Relaxed surfaces of Sr2HgSnAgBi (P3m1)

Miller indices refer to the conventional cell with roughly a = 4.9 Å, c = 8.2 Å. A slab's termination, or an adsorbate's site, needn't be the most stable one. Unless it was free, the lattice is the bulk crystal's, which may come from another functional.

A (01-12) slab (5 Ag, 5 Bi, 5 Hg, 5 Sn and 10 Sr atoms), relaxed in r2SCAN+rVV10 with the first 8 atoms held:
30
Lattice="4.9104 0 0 0 11.8585 0 0 0 28.6304" pbc="T T F"
Sn 2.455 6.317 12.04
Hg 2.455 8.728 13.627
Bi 0 2.486 13.949
Sr 2.455 0.188 14.28
Sr 0 6.084 14.314
Ag 2.455 4.012 14.413
Sn 0 9.367 15.004
Hg 0 11.778 16.59
Hg 2.455 1.954 8.019
Bi 0 8.058 8.069
Sr 2.455 5.739 8.269
Sr 0 11.605 8.29
Sn 0 3.234 9.041
Ag 2.455 9.187 8.987
Hg 0 5.787 10.559
Bi 2.455 11.362 10.917
Ag 0 1.101 11.247
Sr 2.455 3.103 11.378
Sr 0 9.063 11.399
Bi 2.455 5.511 16.925
Sr 0 3.159 17.202
Sr 2.455 8.795 17.212
Sn 2.455 0.513 17.985
Ag 0 6.184 18.475
Hg 2.455 2.997 19.585
Ag 2.455 10.242 19.867
Bi 0 8.737 20.067
Sr 0 0.511 20.275
Sn 0 4.034 20.615
Sr 2.455 6.395 20.654

A (01-12) slab (10 Ag, 10 Bi, 10 Hg, 10 Sn and 20 Sr atoms), relaxed in r2SCAN+rVV10 with the first 26 atoms held:
60
Lattice="9.8208 0 0 0 11.8585 0 0 0 30.217" pbc="T T F"
Sn 2.455 6.317 12.04
Sn 7.366 6.317 12.04
Hg 2.455 8.728 13.627
Hg 7.366 8.728 13.627
Bi 0 2.486 13.949
Bi 4.91 2.486 13.949
Sr 2.455 0.188 14.28
Sr 7.366 0.188 14.28
Sr 0 6.084 14.314
Sr 4.91 6.084 14.314
Ag 2.455 4.012 14.413
Ag 7.366 4.012 14.413
Sn 0 9.367 15.004
Sn 4.91 9.367 15.004
Hg 0 11.778 16.59
Hg 4.91 11.778 16.59
Bi 2.455 5.536 16.912
Bi 7.366 5.536 16.912
Sr 0 3.238 17.243
Sr 4.91 3.238 17.243
Sr 2.455 9.134 17.277
Sr 7.366 9.134 17.277
Ag 0 7.062 17.376
Ag 4.91 7.062 17.376
Sn 2.455 0.558 17.967
Sn 7.366 0.558 17.967
Bi 4.919 8.182 7.98
Bi 9.812 8.182 7.98
Hg 2.455 2.402 8.183
Sr 7.365 5.83 8.275
Sr 2.455 5.901 8.319
Sr 0.039 11.681 8.407
Sr 4.871 11.681 8.407
Ag 2.455 9.28 8.919
Ag 7.365 9.298 8.91
Sn 5.037 3.198 8.963
Sn 9.693 3.198 8.963
Hg 0.025 5.659 10.594
Hg 4.885 5.659 10.594
Bi 2.455 11.359 10.948
Bi 7.365 11.363 10.936
Ag 0.004 1.106 11.305
Ag 4.906 1.106 11.305
Sr 7.366 3.077 11.335
Sr 2.455 3.116 11.397
Sr 4.916 8.99 11.353
Sr 9.815 8.99 11.353
Hg 2.455 3.186 19.27
Hg 7.363 2.937 19.729
Bi 4.921 8.656 19.974
Bi 9.809 8.657 19.974
Ag 2.455 10.207 20.009
Ag 7.365 10.243 19.978
Sr 0.032 0.43 20.329
Sr 4.878 0.43 20.33
Sr 2.454 6.338 20.337
Sr 7.365 6.257 20.317
Sn 0.081 3.818 20.881
Sn 4.826 3.819 20.883
Hg 2.454 2.091 22.078

A (10-12) slab (5 Ag, 5 Bi, 5 Hg, 5 Sn and 10 Sr atoms), relaxed in r2SCAN+rVV10 with the first 8 atoms held:
30
Lattice="4.9104 0 0 0 11.8585 0 0 0 28.7653" pbc="T T F"
Ag 2.455 11.462 12.175
Bi 2.455 8.92 13.627
Hg 0 3.304 13.949
Sr 0 11.502 14.25
Sr 2.455 5.606 14.284
Sn 2.455 1.909 14.548
Ag 0 8.412 15.139
Bi 0 5.87 16.59
Bi 2.455 2.755 7.495
Sr 0 5.092 8.075
Hg 0 8.946 8.166
Sn 2.455 7.642 8.343
Sr 2.455 11.328 8.426
Ag 0 1.908 8.666
Bi 0 11.805 10.736
Hg 2.455 6.241 10.855
Sr 2.455 2.636 10.991
Sr 0 8.481 11.37
Sn 0 4.969 11.64
Hg 2.455 0.243 16.898
Sr 0 2.671 17.106
Sr 2.455 8.466 17.193
Sn 0 10.888 17.838
Ag 2.455 5.428 18.264
Bi 2.455 2.72 19.734
Hg 0 8.567 19.689
Ag 0 1.19 19.777
Sr 2.455 10.988 20.275
Sr 0 5.122 20.4
Sn 2.455 7.447 20.544

A (0001) slab (2 Ag, 2 Bi, 2 Hg, 2 Sn and 4 Sr atoms), relaxed in r2SCAN+rVV10 with the first 4 atoms held:
12
Lattice="4.9104 0 0 -2.4552 4.2525 0 0 0 30.0832" pbc="T T F"
Sn 2.455 1.418 13.577
Hg 0 2.835 14.12
Sr 0 0 15.964
Bi 0 2.835 17.802
Sr 0 0 7.823
Bi 0 2.835 9.501
Ag 2.455 1.418 10.426
Sr 0 0 11.861
Ag 2.455 1.418 18.67
Sr 0 0 20.081
Sn 2.455 1.418 21.773
Hg 0 2.835 22.042

A (10-13) slab (10 Ag, 10 Bi, 10 Hg, 10 Sn and 20 Sr atoms), relaxed in r2SCAN+rVV10 with the first 22 atoms held:
60
Lattice="9.8208 0 0 2.4552 15.2001 0 0 0 26.9614" pbc="T T F"
Ag 4.91 12.908 11.397
Ag 9.821 12.908 11.397
Hg 2.455 4.56 11.547
Hg 7.366 4.56 11.547
Sn 4.91 3.076 11.862
Sn 9.821 3.076 11.862
Sr 4.91 6.753 12.324
Sr 9.821 6.753 12.324
Bi 4.91 10.132 12.326
Bi 9.821 10.132 12.326
Sr 2.455 12.542 13.44
Sr 7.366 12.542 13.44
Ag 2.455 9.339 13.709
Ag 7.366 9.339 13.709
Hg 4.91 0.991 13.859
Hg 9.821 0.991 13.859
Sn 4.91 14.707 14.174
Sn 9.821 14.707 14.174
Sr 2.455 3.184 14.636
Sr 7.366 3.184 14.636
Bi 2.455 6.562 14.638
Bi 7.366 6.562 14.638
Bi 2.455 2.087 7.601
Sr 4.911 14.074 7.902
Sr 4.633 4.484 8.647
Sr 10.089 4.477 8.656
Sn 7.339 6.478 9.339
Hg 9.751 8.008 9.337
Hg 4.967 8.125 9.285
Ag 0.286 1.332 9.389
Ag 4.624 1.339 9.389
Sn 2.468 6.755 9.573
Sr 2.456 10.212 10.042
Sr 7.366 10.228 10.03
Bi 2.417 13.641 9.963
Bi 7.403 13.647 9.965
Sr 7.367 0.802 11.054
Sr 2.455 0.859 11.305
Sr 9.816 9.012 15.687
Sr 4.915 9.009 15.756
Hg 4.911 12.475 16.065
Ag 4.91 5.862 16.195
Ag 9.819 5.905 16.226
Hg 9.823 12.75 16.31
Sn 2.433 11.136 16.446
Sn 7.388 11.141 16.454
Bi 4.984 3.002 17.014
Bi 9.747 3.019 17.03
Sr 2.5 14.782 16.983
Sr 7.324 14.771 16.987
Ag 2.456 2.065 17.639
Ag 7.366 1.658 17.936
Hg 2.504 8.773 18.148
Hg 7.318 8.775 18.159
Sr 2.441 5.346 18.277
Sr 7.378 5.29 18.305
Sn 4.917 7.413 18.738
Sn 9.815 7.531 18.809
Sr 9.819 11.034 19.087
Bi 9.828 14.276 19.075
